Relaxed structures: Fm-3m Pt(100) on I41md TaP(103)

10 cells of Pt(100) on 3 of TaP(103), with [010] along [3-1-1]; the film is strained by −0.4% and −2.6% in the plane and +2.3% along its normal. The learned potential PET-MAD placed the film on the substrate, for up to three pairs of terminations. DFT then relaxed up to 6 Å on each side of the interface, with the rest of the substrate held and the rest of the film rigid, and the same atoms of each slab alone.

The interface (P30Pt60Ta30), relaxed in r2SCAN+rVV10:
120
Lattice="1.6588 7.5478 0 -9.9531 0 0 0 0 35.84" pbc="T T F"
P -6.635 0.379 6.625
P -3.318 0.379 6.625
P 0 0.379 6.625
Ta -8.295 2.226 6.816
Ta -4.977 2.226 6.816
Ta -1.659 2.226 6.816
Ta -8.296 5.571 7.178
Ta -4.978 5.571 7.178
Ta -1.66 5.571 7.178
P -6.636 3.841 7.571
P -3.318 3.841 7.571
P 0 3.841 7.571
Ta -8.293 0.151 8.745
Ta -4.976 0.151 8.745
Ta -1.658 0.151 8.745
Ta -8.294 3.345 9.489
Ta -4.976 3.345 9.489
Ta -1.659 3.345 9.489
P -8.295 5.904 9.537
P -4.977 5.904 9.537
P -1.659 5.904 9.537
P -6.636 1.52 10.119
P -3.318 1.52 10.119
P 0 1.52 10.119
Ta -6.635 5.468 11.366
Ta -3.318 5.468 11.366
Ta 0 5.468 11.366
Ta -8.294 1.148 11.989
Ta -4.976 1.148 11.989
Ta -1.659 1.148 11.989
P -8.294 3.665 11.991
P -4.977 3.665 11.991
P -1.659 3.665 11.991
P -8.289 6.885 12.625
P -4.984 6.888 12.628
P -1.657 6.891 12.618
Ta -6.645 3.273 13.868
Ta -3.322 3.279 13.865
Ta -0.005 3.269 13.876
P -8.295 1.451 14.48
P -4.985 1.455 14.465
P -1.66 1.452 14.47
Ta -6.646 6.492 14.538
Ta -3.322 6.492 14.497
Ta 0.008 6.477 14.5
P -8.309 4.67 15.149
P -4.985 4.7 15.105
P -1.658 4.684 15.127
Ta -6.63 1.061 16.315
Ta -3.325 1.055 16.311
Ta 0.015 1.057 16.311
Ta -6.648 4.239 16.97
Ta -3.338 4.311 16.984
P -3.275 6.854 17.007
P -0.022 6.871 16.973
Ta -0.043 4.276 17.081
P -6.573 6.845 17.098
P -4.979 2.519 17.482
P -1.7 2.489 17.504
P -8.322 2.483 17.6
Pt -9.013 0.528 19.039
Pt -5.768 5.747 19.034
Pt -6.59 1.981 19.149
Pt -2.853 1.22 19.197
Pt -8.113 4.339 19.249
Pt -1.917 5.035 19.159
Pt 0.317 6.539 19.162
Pt -3.471 7.224 19.228
Pt -0.467 2.8 19.436
Pt -4.191 3.554 19.417
Pt -7.055 0.11 21.213
Pt -7.662 6.18 21.211
Pt -0.892 0.832 21.282
Pt -4.752 1.59 21.298
Pt -8.493 2.372 21.309
Pt -6.205 3.914 21.295
Pt -0.032 4.702 21.348
Pt -3.886 5.438 21.306
Pt -1.558 6.918 21.286
Pt -2.375 3.144 21.373
Pt -8.928 0.489 23.27
Pt -2.807 1.248 23.31
Pt -6.618 2.004 23.301
Pt -0.467 2.755 23.306
Pt -4.303 3.518 23.296
Pt -8.092 4.285 23.306
Pt -1.969 5.041 23.321
Pt -5.796 5.792 23.294
Pt 0.361 6.546 23.304
Pt -3.48 7.289 23.301
Pt -7.029 0.122 25.299
Pt -0.891 0.877 25.299
Pt -4.706 1.632 25.299
Pt -8.522 2.387 25.299
Pt -2.384 3.141 25.299
Pt -6.199 3.896 25.299
Pt -0.062 4.651 25.299
Pt -3.877 5.406 25.299
Pt -7.692 6.16 25.299
Pt -1.555 6.915 25.299
Pt -8.937 0.499 27.304
Pt -2.799 1.254 27.304
Pt -6.615 2.008 27.304
Pt -0.477 2.763 27.304
Pt -4.292 3.518 27.304
Pt -8.107 4.273 27.304
Pt -1.97 5.027 27.304
Pt -5.785 5.782 27.304
Pt 0.353 6.537 27.304
Pt -3.463 7.292 27.304
Pt -7.031 0.121 29.26
Pt -0.893 0.876 29.26
Pt -4.709 1.631 29.26
Pt -8.524 2.386 29.26
Pt -2.386 3.14 29.26
Pt -6.202 3.895 29.26
Pt -0.064 4.65 29.26
Pt -3.879 5.405 29.26
Pt -7.695 6.16 29.26
Pt -1.557 6.915 29.26

The strained slab of Fm-3m Pt(100) alone (Pt60), relaxed in r2SCAN+rVV10:
60
Lattice="1.6588 7.5478 0 -9.9531 0 0 0 0 23.04" pbc="T T F"
Pt -8.971 0.505 6.567
Pt -2.834 1.259 6.567
Pt -6.649 2.015 6.567
Pt -0.512 2.769 6.567
Pt -4.326 3.525 6.567
Pt -8.143 4.279 6.566
Pt -2.004 5.034 6.567
Pt -5.82 5.788 6.567
Pt 0.318 6.543 6.567
Pt -3.498 7.298 6.567
Pt -7.063 0.128 8.526
Pt -0.925 0.882 8.526
Pt -4.741 1.637 8.525
Pt -8.556 2.392 8.525
Pt -2.419 3.147 8.526
Pt -6.234 3.901 8.525
Pt -0.096 4.656 8.526
Pt -3.911 5.411 8.526
Pt -7.727 6.166 8.525
Pt -1.589 6.921 8.526
Pt -8.97 0.505 10.514
Pt -2.832 1.26 10.514
Pt -6.647 2.015 10.514
Pt -0.51 2.769 10.514
Pt -4.325 3.525 10.514
Pt -8.14 4.279 10.514
Pt -2.003 5.034 10.514
Pt -5.818 5.789 10.514
Pt 0.32 6.544 10.514
Pt -3.496 7.298 10.514
Pt -7.061 0.128 12.519
Pt -0.924 0.883 12.519
Pt -4.739 1.638 12.519
Pt -8.554 2.393 12.519
Pt -2.417 3.147 12.519
Pt -6.232 3.902 12.519
Pt -0.094 4.657 12.519
Pt -3.909 5.412 12.519
Pt -7.725 6.167 12.519
Pt -1.587 6.921 12.519
Pt -8.97 0.505 14.524
Pt -2.832 1.26 14.524
Pt -6.647 2.014 14.524
Pt -0.509 2.769 14.524
Pt -4.325 3.524 14.524
Pt -8.14 4.279 14.524
Pt -2.002 5.034 14.524
Pt -5.818 5.788 14.524
Pt 0.32 6.543 14.524
Pt -3.495 7.298 14.524
Pt -7.064 0.128 16.48
Pt -0.926 0.882 16.48
Pt -4.741 1.637 16.48
Pt -8.556 2.392 16.48
Pt -2.419 3.147 16.48
Pt -6.234 3.901 16.48
Pt -0.096 4.656 16.48
Pt -3.912 5.411 16.48
Pt -7.727 6.166 16.48
Pt -1.589 6.921 16.48
